Relaxed crystal structures

Li2RuSi (F-43m), relaxed in r2SCAN:
{"group": "F-43m", "cell": {"a": 5.78}, "sites": [["Si", "4a", 0, 0, 0], ["Ru", "4c", 0.25, 0.25, 0.25], ["Li", "4b", 0.5, 0.5, 0.5], ["Li", "4d", 0.75, 0.75, 0.75]]}

Li2RuSi (P4/nmm), relaxed in r2SCAN:
{"group": "P4/nmm", "origin": 2, "cell": {"a": 4.259, "c": 5.763}, "sites": [["Ru", "2a", 0.75, 0.25, 0], ["Li", "2b", 0.75, 0.25, 0.5], ["Si", "2c", 0.25, 0.25, 0.1952], ["Li", "2c", 0.25, 0.25, 0.741]]}

Li4TcRhSi2 (P-4m2), relaxed in r2SCAN:
{"group": "P-4m2", "cell": {"a": 4.267, "c": 5.828}, "sites": [["Tc", "1a", 0, 0, 0], ["Rh", "1b", 0.5, 0.5, 0], ["Li", "1c", 0.5, 0.5, 0.5], ["Li", "1d", 0, 0, 0.5], ["Si", "2g", 0, 0.5, 0.1991], ["Li", "2g", 0, 0.5, 0.742]]}

Li2RuSi (R-3m), relaxed in r2SCAN:
{"group": "R-3m", "cell": {"a": 4.125, "c": 21.237}, "sites": [["Li", "3a", 0, 0, 0], ["Li", "3b", 0, 0, 0.5], ["Li", "6c", 0, 0, 0.1166], ["Si", "6c", 0, 0, 0.2657], ["Ru", "6c", 0, 0, 0.3792]]}

Li4MoPtSi2 (P-4m2), relaxed in r2SCAN:
{"group": "P-4m2", "cell": {"a": 4.31, "c": 5.934}, "sites": [["Mo", "1a", 0, 0, 0], ["Pt", "1b", 0.5, 0.5, 0], ["Li", "1c", 0.5, 0.5, 0.5], ["Li", "1d", 0, 0, 0.5], ["Si", "2g", 0, 0.5, 0.2109], ["Li", "2g", 0, 0.5, 0.7376]]}

LiMgTcSi (P4/nmm), relaxed in r2SCAN:
{"group": "P4/nmm", "origin": 2, "cell": {"a": 4.447, "c": 5.788}, "sites": [["Tc", "2a", 0.75, 0.25, 0], ["Mg", "2b", 0.75, 0.25, 0.5], ["Si", "2c", 0.25, 0.25, 0.1907], ["Li", "2c", 0.25, 0.25, 0.7616]]}

LiMgTcSi (P4/nmm), relaxed in r2SCAN:
{"group": "P4/nmm", "origin": 2, "cell": {"a": 4.417, "c": 5.895}, "sites": [["Tc", "2a", 0.75, 0.25, 0], ["Li", "2b", 0.75, 0.25, 0.5], ["Si", "2c", 0.25, 0.25, 0.2057], ["Mg", "2c", 0.25, 0.25, 0.738]]}

Li2RuSi (P4/nmm), relaxed in PBEsol:
{"group": "P4/nmm", "origin": 2, "cell": {"a": 4.235, "c": 5.737}, "sites": [["Ru", "2a", 0.75, 0.25, 0], ["Li", "2b", 0.75, 0.25, 0.5], ["Si", "2c", 0.25, 0.25, 0.197], ["Li", "2c", 0.25, 0.25, 0.7383]]}

Li3Ru2CuSi2 (P-4m2), relaxed in PBEsol:
{"group": "P-4m2", "cell": {"a": 4.209, "c": 5.508}, "sites": [["Ru", "1a", 0, 0, 0], ["Ru", "1b", 0.5, 0.5, 0], ["Li", "1c", 0.5, 0.5, 0.5], ["Cu", "1d", 0, 0, 0.5], ["Si", "2g", 0, 0.5, 0.2078], ["Li", "2g", 0, 0.5, 0.7299]]}

Li2RuSi (I4/mmm), relaxed in PBEsol:
{"group": "I4/mmm", "cell": {"a": 4.238, "c": 11.701}, "sites": [["Ru", "4d", 0, 0.5, 0.25], ["Li", "4c", 0, 0.5, 0], ["Si", "4e", 0, 0, 0.3461], ["Li", "4e", 0, 0, 0.1296]]}

LiRuCuSi (P4/nmm), relaxed in PBEsol:
{"group": "P4/nmm", "origin": 2, "cell": {"a": 4.174, "c": 5.434}, "sites": [["Ru", "2a", 0.75, 0.25, 0], ["Cu", "2b", 0.75, 0.25, 0.5], ["Si", "2c", 0.25, 0.25, 0.2174], ["Li", "2c", 0.25, 0.25, 0.7293]]}

LiRuCuSi (F-43m), relaxed in PBEsol:
{"group": "F-43m", "cell": {"a": 5.683}, "sites": [["Si", "4a", 0, 0, 0], ["Ru", "4c", 0.25, 0.25, 0.25], ["Li", "4b", 0.5, 0.5, 0.5], ["Cu", "4d", 0.75, 0.75, 0.75]]}

LiRuCuSi (P42/mmc), relaxed in r2SCAN:
{"group": "P4_2/mmc", "cell": {"a": 3.934, "c": 5.986}, "sites": [["Si", "2c", 0, 0.5, 0], ["Li", "2d", 0, 0.5, 0.5], ["Ru", "2e", 0, 0, 0.25], ["Cu", "2f", 0.5, 0.5, 0.25]]}

LiRuCuSi (R-3m), relaxed in r2SCAN:
{"group": "R-3m", "cell": {"a": 4.054, "c": 19.66}, "sites": [["Si", "3a", 0, 0, 0], ["Si", "3b", 0, 0, 0.5], ["Cu", "6c", 0, 0, 0.1236], ["Li", "6c", 0, 0, 0.2464], ["Ru", "6c", 0, 0, 0.377]]}

Li2RuSi (P42/mmc), relaxed in r2SCAN:
{"group": "P4_2/mmc", "cell": {"a": 4.05, "c": 5.913}, "sites": [["Si", "2c", 0, 0.5, 0], ["Li", "2d", 0, 0.5, 0.5], ["Ru", "2e", 0, 0, 0.25], ["Li", "2f", 0.5, 0.5, 0.25]]}

LiRuCuSi (F-43m), relaxed in r2SCAN:
{"group": "F-43m", "cell": {"a": 5.699}, "sites": [["Si", "4a", 0, 0, 0], ["Ru", "4c", 0.25, 0.25, 0.25], ["Li", "4b", 0.5, 0.5, 0.5], ["Cu", "4d", 0.75, 0.75, 0.75]]}

Li2OsSi (P4/nmm), relaxed in r2SCAN:
{"group": "P4/nmm", "origin": 2, "cell": {"a": 4.255, "c": 5.774}, "sites": [["Os", "2a", 0.75, 0.25, 0], ["Li", "2b", 0.75, 0.25, 0.5], ["Si", "2c", 0.25, 0.25, 0.2003], ["Li", "2c", 0.25, 0.25, 0.7371]]}

Li2OsSi (R-3m), relaxed in r2SCAN:
{"group": "R-3m", "cell": {"a": 4.135, "c": 21.345}, "sites": [["Li", "3a", 0, 0, 0], ["Li", "3b", 0, 0, 0.5], ["Li", "6c", 0, 0, 0.1151], ["Si", "6c", 0, 0, 0.2658], ["Os", "6c", 0, 0, 0.3793]]}

Li2OsSi (R-3m), relaxed in r2SCAN:
{"group": "R-3m", "cell": {"a": 4.128, "c": 22.605}, "sites": [["Li", "3a", 0, 0, 0], ["Li", "3b", 0, 0, 0.5], ["Li", "6c", 0, 0, 0.1128], ["Os", "6c", 0, 0, 0.2868], ["Si", "6c", 0, 0, 0.3929]]}
